Relaxed surfaces of TiO (Fm-3m)

Miller indices refer to the conventional cell with roughly a = 4.3 Å. A slab's termination, or an adsorbate's site, needn't be the most stable one. Unless it was free, the lattice is the bulk crystal's, which may come from another functional.

A (100) slab (10 O and 10 Ti atoms), relaxed in r2SCAN with the first 4 atoms held:
20
Lattice="3.0571 0 0 0 6.0261 0 0 0 23.2829" pbc="T T F"
O 0 0.044 11.641
Ti 1.529 1.551 11.641
O 0 3.057 11.641
Ti 1.529 4.564 11.641
O 0 2.807 7.163
O 0 5.82 7.163
Ti 1.529 1.23 7.522
Ti 1.529 4.243 7.522
Ti 0 0.124 9.311
Ti 0 3.137 9.311
O 1.529 1.611 9.574
O 1.529 4.624 9.574
O 1.529 1.491 13.708
O 1.529 4.504 13.708
Ti 0 2.978 13.971
Ti 0 5.991 13.971
Ti 1.529 1.872 15.761
Ti 1.529 4.885 15.761
O 0 0.294 16.12
O 0 3.308 16.12

A (111) slab (12 O and 12 Ti atoms), relaxed in r2SCAN with the first 10 atoms held:
24
Lattice="3.0571 0 0 0 5.295 0 0 0 29.3521" pbc="T T F"
O 1.529 0.882 12.234
O 0 3.53 12.234
Ti 0 0 13.455
Ti 1.529 2.647 13.455
O 0 1.765 14.676
O 1.529 4.412 14.676
Ti 1.529 0.882 15.897
Ti 0 3.53 15.897
O 0 0 17.118
O 1.529 2.647 17.118
O 1.529 4.286 7.653
Ti 0 3.311 8.349
Ti 1.529 0.771 8.712
O 0 4.941 9.757
O 1.529 2.657 9.859
Ti 0 1.536 10.776
Ti 1.529 4.426 11.062
Ti 1.529 4.399 18.29
Ti 0 1.993 18.576
O 1.529 0.872 19.494
O 0 3.884 19.595
Ti 1.529 2.758 20.639
Ti 0 0.218 21.003
O 1.529 4.538 21.698

A (311) slab (16 O and 16 Ti atoms, net moment 0.5 μB), relaxed in r2SCAN with the first 14 atoms held:
32
Lattice="3.0571 0 0 0 9.9262 0 0 0 25.1212" pbc="T T F"
O 0 1.829 10.607
O 1.529 6.792 10.607
Ti 1.529 3.188 11.258
Ti 0 8.151 11.258
O 0 4.546 11.909
O 1.529 9.509 11.909
Ti 0 0.942 12.561
Ti 1.529 5.905 12.561
O 1.529 2.3 13.212
O 0 7.263 13.212
Ti 0 3.658 13.863
Ti 1.529 8.622 13.863
O 0 0.054 14.515
O 1.529 5.017 14.515
Ti 0 0.205 7.714
O 1.529 1.69 7.894
O 0 6.537 8.277
Ti 1.529 7.749 8.455
Ti 0 2.8 8.859
O 1.529 4.144 9.231
O 0 8.979 9.403
Ti 1.529 0.499 9.762
Ti 0 5.354 9.917
Ti 1.529 1.492 15.204
Ti 0 6.347 15.36
O 1.529 7.793 15.718
O 0 2.702 15.89
Ti 1.529 4.047 16.262
Ti 0 9.023 16.666
O 1.529 0.31 16.844
O 0 5.156 17.227
Ti 1.529 6.641 17.407

A (211) slab (24 O and 24 Ti atoms), relaxed in r2SCAN with the first 16 atoms held:
48
Lattice="3.0571 0 0 0 14.6521 0 0 0 24.4075" pbc="T T F"
Ti 0 0 10.88
O 0 3.663 10.88
Ti 0 7.326 10.88
O 0 10.989 10.88
O 1.529 1.221 11.762
Ti 1.529 4.884 11.762
O 1.529 8.547 11.762
Ti 1.529 12.21 11.762
Ti 0 2.442 12.645
O 0 6.105 12.645
Ti 0 9.768 12.645
O 0 13.431 12.645
Ti 1.529 0 13.527
O 1.529 3.663 13.527
Ti 1.529 7.326 13.527
O 1.529 10.989 13.527
O 0 6.316 7.631
O 0 13.642 7.631
Ti 0 2.555 7.712
Ti 0 9.881 7.712
Ti 1.529 0.124 8.026
Ti 1.529 7.45 8.026
O 1.529 3.904 8.129
O 1.529 11.23 8.129
Ti 0 4.916 9.084
Ti 0 12.242 9.084
O 0 1.169 9.21
O 0 8.495 9.21
Ti 1.529 2.537 9.819
Ti 1.529 9.863 9.819
O 1.529 6.188 9.934
O 1.529 13.514 9.934
O 0 1.138 14.473
O 0 8.464 14.473
Ti 0 4.789 14.589
Ti 0 12.115 14.589
O 1.529 6.157 15.198
O 1.529 13.483 15.198
Ti 1.529 2.41 15.323
Ti 1.529 9.736 15.323
O 0 3.422 16.278
O 0 10.748 16.278
Ti 0 7.202 16.382
Ti 0 14.528 16.382
Ti 1.529 4.771 16.696
Ti 1.529 12.097 16.696
O 1.529 1.01 16.776
O 1.529 8.336 16.776
